Relaxed structures from a DFT study of the aqueous oxidation of the Si-Ge bond of SiH(GeH3)(OH)-GeH3 (a cluster model of SiGe) by H2O2; 3 further explicit waters, multistep oxidation

They can include metastable forms and fragments. Learned potentials proposed many of the starting structures.

The reactants' complex (2 Ge, 16 H, 6 O and 1 Si atoms, singlet), relaxed in B3LYP-D4 in a continuum of water:
25
pbc="F F F"
O -0.133 -1.441 -0.92
Si 0.834 -0.422 -1.823
Ge -0.187 1.732 -2.055
Ge 2.966 -0.264 -0.751
O -2.294 0.418 1.923
O -2.088 -0.697 2.817
O -2.641 -0.683 -0.567
O 0.289 -1.494 1.759
O 0.248 1.276 2.021
H -1.103 -1.197 -0.845
H 1.025 -1.003 -3.183
H -1.628 1.62 -2.601
H 0.629 2.607 -3.031
H -0.255 2.472 -0.702
H 3.986 0.395 -1.704
H 2.889 0.589 0.531
H 3.502 -1.66 -0.366
H -1.417 0.901 1.961
H -1.274 -1.134 2.447
H -2.849 0.03 -1.191
H -2.56 -0.238 0.313
H 0.842 -2.225 2.074
H 0.207 -1.603 0.779
H 0.493 1.685 1.176
H 0.522 0.336 1.936

The products' complex (2 Ge, 16 H, 6 O and 1 Si atoms, singlet), relaxed in B3LYP-D4 in a continuum of water:
25
pbc="F F F"
O 1.485 0.754 -0.753
Si 0.293 0.033 -1.647
Ge 0.641 -2.329 -1.748
Ge -2.386 1.658 -1.029
O 0.303 0.157 2.74
O -1.19 0.267 -0.969
O 0.448 2.511 1.205
O 2.424 -0.711 1.266
O -1.593 -1.292 1.295
H 1.898 0.199 -0.027
H 0.324 0.708 -2.968
H 2.05 -2.673 -2.274
H 0.493 -2.957 -0.344
H -0.392 -3.001 -2.676
H -3.578 1.13 -1.836
H -2.732 1.941 0.436
H -1.661 2.82 -1.722
H -0.411 -0.357 2.295
H 2.305 -1.652 1.064
H 0.858 2.036 0.45
H 1.127 3.131 1.51
H 1.684 -0.485 1.89
H -1.506 -0.774 0.462
H 0.294 1.032 2.29
H -1.178 -2.144 1.09

An intermediate (2 Ge, 16 H, 6 O and 1 Si atoms, singlet), relaxed in B3LYP-D4 in a continuum of water:
25
pbc="F F F"
O 0.152 -2.026 0.017
Si -0.381 -0.874 -1.155
Ge -2.51 -1.209 -2.215
Ge 0.686 1.243 -1.61
O -2.004 -0.872 1.152
O -1.166 0.01 0.342
O 1.795 -1.175 2.026
O 1.5 3.148 1.608
O 0.294 0.906 2.161
H 0.546 -2.815 -0.386
H 0.421 -1.562 -2.278
H -3.703 -0.399 -1.646
H -2.951 -2.697 -2.19
H -2.41 -0.842 -3.72
H 0.713 1.447 -3.147
H 2.171 1.228 -1.162
H 0.074 2.535 -1.01
H -1.419 -1.651 1.252
H -0.329 0.615 1.359
H 1.726 -1.773 2.786
H 1.234 -1.581 1.316
H 1.342 3.36 0.672
H 2.465 3.081 1.686
H 0.785 1.762 1.922
H 0.97 0.141 2.22

An intermediate (2 Ge, 16 H, 6 O and 1 Si atoms, singlet), relaxed in B3LYP-D4 in a continuum of water:
25
pbc="F F F"
O -1.64 -0.65 -0.758
Si 0.366 -0.854 0.306
Ge 1.015 1.084 -0.939
Ge -0.977 -0.573 2.268
O 1.837 -1.158 1.253
O 2.955 -1.428 0.356
O 2.701 1.146 2.569
O -1.212 -1.037 -3.43
O -2.91 1.756 -0.38
H -2.106 0.219 -0.664
H 0.31 -2.128 -0.443
H 2.429 1.571 -0.55
H 0.042 2.257 -0.689
H 1.018 0.818 -2.463
H -1.697 0.791 2.238
H -2.059 -1.671 2.348
H -0.139 -0.636 3.563
H -1.53 -0.799 -1.731
H 3.064 -2.391 0.457
H 2.409 0.31 2.143
H 2.786 1.765 1.828
H -1.118 -1.974 -3.663
H -0.33 -0.658 -3.582
H -2.961 1.815 0.588
H -2.253 2.428 -0.624
